Relaxed crystal structures

CsMgPO4 (P21/c), relaxed in r2SCAN:
{"group": "P2_1/c", "cell": {"a": 5.519, "b": 9.014, "c": 11.034, "beta": 119.33}, "sites": [["Cs", "4e", 0.0447, 0.0022, 0.2923], ["Mg", "4e", 0.3377, 0.68, 0.5812], ["P", "4e", 0.3275, 0.2011, 0.0855], ["O", "4e", 0.0318, 0.2421, 0.4851], ["O", "4e", 0.3326, 0.0314, 0.0858], ["O", "4e", 0.414, 0.2425, 0.7324], ["O", "4e", 0.4713, 0.7387, 0.9622]]}

CsMgAsO4 (P21/c), relaxed in r2SCAN:
{"group": "P2_1/c", "cell": {"a": 5.65, "b": 9.389, "c": 11.202, "beta": 119.58}, "sites": [["Cs", "4e", 0.0362, 0.0004, 0.2857], ["Mg", "4e", 0.3374, 0.6846, 0.582], ["As", "4e", 0.3272, 0.1969, 0.0855], ["O", "4e", 0.0197, 0.2429, 0.4639], ["O", "4e", 0.3334, 0.0187, 0.0876], ["O", "4e", 0.3821, 0.2452, 0.7391], ["O", "4e", 0.4313, 0.7408, 0.9479]]}
